Relaxed surfaces of Zn2SnSiP4 (I-4)

Miller indices refer to the conventional cell with roughly a = 5.5 Å, c = 11.0 Å. A slab's termination, or an adsorbate's site, needn't be the most stable one. Unless it was free, the lattice is the bulk crystal's, which may come from another functional.

A (110) slab (12 P, 3 Si, 3 Sn and 6 Zn atoms), relaxed in r2SCAN+rVV10 with the first 8 atoms held:
24
Lattice="6.6803 0 0 -2.1611 6.3211 0 0 0 24.1605" pbc="T T F"
P 4.622 3.974 11.025
Zn 0 0 11.1
Sn 2.26 3.161 11.1
P 2.254 0.662 11.174
P 5.459 0.782 12.949
Si 3.34 0 13.042
Zn -1.081 3.161 13.042
P 1.125 4.064 13.135
P 2.514 0.717 6.871
P 4.632 3.768 7.212
Zn 2.498 2.875 7.626
Sn -1.776 6.214 7.596
Zn 3.265 0.021 9.072
Si 5.589 3.16 9.135
P 1.032 3.95 9.058
P 5.49 0.897 9.227
P 2.348 0.84 14.878
Sn -2.15 6.299 15.009
Zn 2.166 3.187 15.104
P 4.465 3.8 15.068
Si -0.717 2.985 16.485
Zn 1.446 6.08 16.52
P 5.658 0.871 17.121
P 1.129 3.851 17.18

A (100) slab (16 P, 4 Si, 4 Sn and 8 Zn atoms), relaxed in r2SCAN+rVV10:
32
Lattice="5.4945 0 0 0 10.8685 0 0 0 25.5059" pbc="T T F"
P 0.859 10.276 7.197
P 4.953 1.159 7.32
Sn 2.845 0.204 8.609
Si 0.36 2.753 8.824
Zn 2.081 4.553 8.898
Zn 0.345 8.684 8.858
P 4.133 3.865 9.843
P 1.488 6.81 9.814
P 4.031 9.408 10.103
P 1.424 1.431 10.271
Sn 5.423 5.433 11.318
Si 2.692 8.078 11.316
Zn 0.015 10.798 11.362
Zn 2.876 2.722 11.522
P 1.379 9.396 12.641
P 3.916 6.831 12.715
P 4.326 1.397 12.791
P 1.368 3.962 12.865
Zn 5.366 8.156 13.983
Zn 2.733 5.364 14.144
Si 0.055 2.643 14.19
Sn 2.819 10.867 14.188
P 1.323 6.865 15.235
P 4.211 3.974 15.403
P 1.26 1.376 15.692
P 4.109 9.299 15.663
Zn 2.403 3.25 16.648
Zn 0.667 9.987 16.608
Si 2.387 8.188 16.682
Sn 5.397 5.638 16.897
P 3.289 6.594 18.186
P 1.889 4.842 18.309

A (102) slab (24 P, 6 Si, 6 Sn and 12 Zn atoms), relaxed in r2SCAN+rVV10 with the first 16 atoms held:
48
Lattice="5.4945 0 0 0 15.4558 0 0 0 24.1597" pbc="T T F"
P 1.361 5.732 11.004
P 1.492 1.919 11.206
Zn 0 3.779 11.151
Zn 0 7.643 11.151
P 1.255 9.629 11.224
Si 0 11.507 11.151
P 1.387 13.291 11.17
Sn 0 15.371 11.151
P 4.108 11.506 12.936
Si 2.747 1.826 13.083
P 4.134 3.61 13.102
Sn 2.747 5.689 13.083
P 4.239 7.694 13.138
Zn 2.747 9.553 13.083
Zn 2.747 13.417 13.083
P 4.002 15.403 13.156
P 1.464 9.639 6.944
P 1.434 1.672 7.094
P 1.485 13.592 7.097
P 1.675 5.793 7.23
Zn 0.414 11.576 7.645
Sn 0.328 3.785 7.74
Zn 0.36 7.745 7.68
Si 0.387 15.292 7.755
Sn 2.667 9.615 9.102
P 4.09 15.399 9.067
Zn 2.727 1.855 9.161
Si 2.747 5.77 9.206
P 4.112 7.543 9.232
Zn 2.725 13.429 9.173
P 3.951 3.843 9.326
P 4.227 11.604 9.273
P 1.349 1.865 14.868
P 1.388 9.35 15.02
Sn 5.493 11.4 15.042
P 1.412 13.487 15.041
Zn 0.005 15.383 15.02
Zn 5.401 3.774 15.132
P 1.252 5.719 15.123
Si 5.443 7.588 15.1
Si 3.096 13.386 16.426
Zn 3.106 9.434 16.547
Sn 3.154 1.855 16.589
Zn 3.141 5.707 16.555
P 4.406 7.604 17.035
P 4.05 11.545 17.116
P 4.248 15.119 17.125
P 4.332 3.816 17.296

A (211) slab (20 P, 5 Si, 5 Sn and 10 Zn atoms), relaxed in r2SCAN+rVV10 with the first 14 atoms held:
40
Lattice="6.6803 0 0 -0.0985 10.2467 0 0 0 25.9039" pbc="T T F"
Zn 0 0 10.975
P 0.939 5.827 11.363
Si 5.501 6.586 11.574
P 0.103 2.144 11.933
Sn 4.421 2.925 12.173
P 5.447 8.71 12.344
Zn 3.242 9.51 12.772
P 4.415 5.265 13.051
Zn 2.161 5.849 13.371
P 3.199 1.429 13.76
Si 1.081 2.188 13.97
P 2.264 7.993 14.33
Sn 6.582 8.774 14.57
P 1.026 4.312 14.74
P 2.092 0.039 7.292
P 1.315 8.15 7.426
Sn 0.163 1.553 7.897
P 0.204 3.947 8.008
Zn 5.887 8.093 8.421
Zn 4.805 4.202 8.904
P 5.208 10.229 8.973
Si 3.194 0.651 9.251
P 4.551 6.492 9.501
Sn 2.148 7.391 9.726
P 3.215 2.84 9.885
Zn 1.003 3.675 10.326
P 2.135 9.634 10.788
Zn 5.497 5.111 15.15
P 6.626 0.872 15.401
Zn 4.323 1.264 15.882
P 5.248 7.313 16.099
Si 3.129 8.148 16.433
P 4.522 3.48 16.655
Sn 2.27 4.487 17.01
Zn 1.426 0.937 17.224
P 3.319 10.082 17.481
Zn -0.022 6.586 17.753
P 2.255 6.782 18
Si 6.041 4.238 18.063
P 1.01 2.89 18.521

A (101) slab (24 P, 6 Si, 6 Sn and 12 Zn atoms), relaxed in r2SCAN+rVV10 with the first 20 atoms held:
48
Lattice="5.4945 0 0 0 12.1784 0 0 0 28.9905" pbc="T T F"
Zn 0 6.035 12.044
Zn 2.747 12.124 12.044
P 1.492 4.289 12.685
P 4.239 10.378 12.685
Sn 0 2.371 13.269
Sn 2.747 8.46 13.269
P 1.387 0.405 13.947
P 4.134 6.494 13.947
Si 2.747 4.796 14.495
Si 0 10.885 14.495
P 4.002 3.038 15.16
P 1.255 9.127 15.16
Zn 2.747 1.131 15.721
Zn 0 7.221 15.721
P 1.361 5.362 16.188
P 4.108 11.451 16.188
Zn 0 3.556 16.947
Zn 2.747 9.645 16.947
P 1.492 1.81 17.589
P 4.239 7.899 17.589
P 4.543 0.598 7.65
Sn 5.072 5.011 7.94
Zn 2.874 2.043 8.06
P 0.729 7.499 8.088
Sn 2.934 10.743 8.06
P 4.44 8.62 9.039
P 1.181 3.088 9.094
Si 0.078 1.152 9.584
Si 2.625 7.274 9.644
P 1.437 11.581 10.142
P 3.915 5.494 10.205
Zn 2.738 3.589 10.815
Zn 0.062 9.803 10.818
P 4.133 1.713 11.276
P 1.335 7.901 11.359
Sn 2.731 6.021 18.21
Sn 0.012 12.054 18.154
P 4.15 4.027 18.866
P 1.321 10.066 18.87
Si 2.697 2.359 19.435
Si 5.426 8.332 19.467
P 3.89 0.489 20.048
P 1.384 6.762 20.199
Zn 0.387 4.649 20.33
Zn 3.064 10.441 20.327
Zn 0.069 1.621 21.034
P 4.084 8.626 21.204
P 1.749 3.015 21.354

A (211) slab (20 P, 5 Si, 5 Sn and 10 Zn atoms), relaxed in r2SCAN+rVV10 with the first 14 atoms held:
40
Lattice="6.6803 0 0 -0.0985 10.2467 0 0 0 25.8748" pbc="T T F"
Zn 5.501 5.112 10.945
P -0.006 0.867 11.225
Zn 4.421 1.451 11.545
P 5.36 7.278 11.933
Si 3.242 8.037 12.144
P 4.523 3.595 12.503
Sn 2.161 4.376 12.743
P 3.187 10.161 12.914
Zn 1.081 0.715 13.342
P 2.155 6.716 13.621
Zn 6.582 7.3 13.941
P 0.939 2.881 14.33
Si 5.501 3.639 14.541
P 0.004 9.444 14.9
P 0.705 5.095 7.322
Sn 4.27 2.904 7.431
P 0.286 2.89 7.647
P 5.589 8.536 8.003
Si 5.692 6.281 8.101
Zn 3.567 9.441 8.944
P 4.188 5.007 8.957
Zn 2.042 5.786 9.183
P 3.28 1.458 9.45
Si 1.128 2.233 9.704
P 2.228 7.923 10.129
Sn 6.575 8.804 10.305
P 0.997 4.273 10.625
Sn 4.328 10.222 15.088
P 5.401 5.749 15.38
Zn 3.137 6.438 15.756
P 4.321 2.346 15.983
Zn 2.012 2.931 16.462
P 3.019 8.704 16.622
Si 0.96 9.613 16.991
Zn 6.05 1.922 17.348
Sn 0.326 6.024 17.269
P 2.444 4.98 17.553
P 1.327 1.275 18.099
Zn 4.699 8.559 18.055
P 0.144 8.177 18.585

A (100) slab (16 P, 4 Si, 4 Sn and 8 Zn atoms), relaxed in r2SCAN+rVV10:
32
Lattice="5.4945 0 0 0 10.8685 0 0 0 25.2952" pbc="T T F"
P 3.483 1.88 7.193
P 1.714 3.341 7.204
Sn 2.271 10.728 8.388
Si 5.421 2.606 8.574
Zn 2.444 4.972 8.676
Zn 0.445 8.762 8.968
P 4.214 4.053 9.808
P 1.596 6.882 9.794
P 4.008 9.586 9.942
P 1.144 1.397 10.029
Zn 2.713 2.73 11.198
Si 2.834 8.169 11.239
Sn 0.066 5.503 11.293
Zn 5.405 10.855 11.354
P 1.353 9.393 12.513
P 4.17 1.505 12.643
P 4.071 6.939 12.652
P 1.395 3.959 12.782
Zn 2.837 5.421 13.941
Sn 2.681 0.069 14.002
Si 5.407 2.735 14.056
Zn 0.034 8.164 14.097
P 1.603 6.831 15.266
P 4.233 4.152 15.353
P 1.151 1.448 15.501
P 4.028 9.487 15.487
Zn 2.302 3.328 16.327
Zn 0.304 10.406 16.619
Si 2.821 8.04 16.721
Sn 0.476 5.294 16.908
P 4.759 7.315 18.102
P 1.033 8.775 18.092

A (101) slab (12 P, 3 Si, 3 Sn and 6 Zn atoms), relaxed in r2SCAN+rVV10 with the first 8 atoms held:
24
Lattice="5.4945 0 0 -2.7472 6.0892 0 0 0 28.2313" pbc="T T F"
Zn 0 6.035 12.044
P 1.492 4.289 12.685
Sn 0 2.371 13.269
P 1.387 0.405 13.947
Si 2.747 4.796 14.495
P 4.002 3.038 15.16
Zn 2.747 1.131 15.721
P 1.361 5.362 16.188
P 4.487 0.552 7.684
Zn 2.907 2.085 8.027
Sn -0.208 4.86 7.992
P 1.204 3.001 9.151
Si -0.003 1.121 9.629
P -1.4 5.515 10.215
Zn 2.778 3.675 10.816
P 4.082 1.75 11.299
Zn -0.031 3.571 16.958
P 1.492 1.827 17.544
Sn 2.728 6.04 18.185
P -1.421 4.043 18.881
Si 2.658 2.288 19.438
P 4.109 0.679 20.168
Zn 0.385 4.579 20.294
P 1.141 2.549 21.063

A (001) slab (24 P, 6 Si, 6 Sn and 12 Zn atoms), relaxed in r2SCAN+rVV10 with the first 20 atoms held:
48
Lattice="5.4945 0 0 0 10.989 0 0 0 30.5828" pbc="T T F"
Sn 0 0 12.574
Zn 2.747 2.747 12.574
Sn 0 5.494 12.574
Zn 2.747 8.242 12.574
P 1.492 1.387 14.023
P 4.002 4.108 14.023
P 1.492 6.881 14.023
P 4.002 9.602 14.023
Si 2.747 0 15.291
Zn 0 2.747 15.291
Si 2.747 5.494 15.291
Zn 0 8.242 15.291
P 4.134 1.255 16.56
P 1.361 4.239 16.56
P 4.134 6.75 16.56
P 1.361 9.734 16.56
Zn 0 0 18.009
Sn 2.747 2.747 18.009
Zn 0 5.494 18.009
Sn 2.747 8.242 18.009
Sn 3.179 6.864 7.23
Zn 5.389 10.944 8.18
P 1.368 1.622 8.343
P 4.844 4.816 8.406
P 3.95 9.242 8.571
P 0.871 6.45 8.693
Zn 2.623 0.087 9.767
Si 0.124 2.839 9.764
Zn 2.836 5.476 9.901
Si 5.398 8.162 9.921
P 4.138 1.559 11.035
P 1.468 4.005 11.139
P 1.363 9.471 11.09
P 4.049 6.973 11.228
P 4.277 4.172 19.367
P 1.241 6.866 19.441
P 1.181 1.357 19.503
P 4.217 9.615 19.541
Zn 2.807 5.553 20.61
Zn 2.369 10.66 20.656
Si 5.453 2.863 20.774
Si 0.027 8.199 20.824
P 1.772 3.839 21.896
P 4.348 6.662 22.039
P 1.058 9.575 22.265
P 3.701 2.602 22.407
Zn 2.706 8.103 22.505
Sn 5.231 4.561 23.628

A (110) slab (20 P, 5 Si, 5 Sn and 10 Zn atoms), relaxed in r2SCAN+rVV10 with the first 16 atoms held:
40
Lattice="6.6803 0 0 -2.1611 6.3211 0 0 0 31.9309" pbc="T T F"
P 5.459 0.782 12.949
Si 3.34 0 13.042
Zn -1.081 3.161 13.042
P 1.125 4.064 13.135
P 2.362 0.814 14.91
Sn 0 0 14.985
Zn 2.26 3.161 14.985
P 4.514 3.823 15.059
P 1.038 3.942 16.834
Zn 3.34 0 16.927
Si -1.081 3.161 16.927
P 5.545 0.903 17.021
P 4.622 3.974 18.796
Zn 0 0 18.87
P 2.254 0.662 18.945
Sn 2.26 3.161 18.87
P 2.524 0.713 6.864
P 4.647 3.76 7.214
Zn 2.512 2.867 7.627
Sn -1.761 6.206 7.596
Zn 3.28 0.012 9.062
Si -1.074 3.153 9.137
P 1.049 3.944 9.059
P 5.503 0.889 9.226
P 4.647 3.96 11.032
Sn 2.276 3.17 11.109
Zn 4.517 6.308 11.105
P 2.262 0.665 11.16
P 5.482 0.761 20.742
Si 3.351 0.002 20.792
Zn -1.069 3.14 20.788
P 1.138 4.063 20.936
P 2.364 0.834 22.64
P 4.486 3.784 22.834
Sn -2.129 6.283 22.799
Zn 2.187 3.176 22.897
Si -0.699 2.971 24.258
Zn 1.462 6.073 24.286
P 5.673 0.86 24.905
P 1.139 3.849 24.962
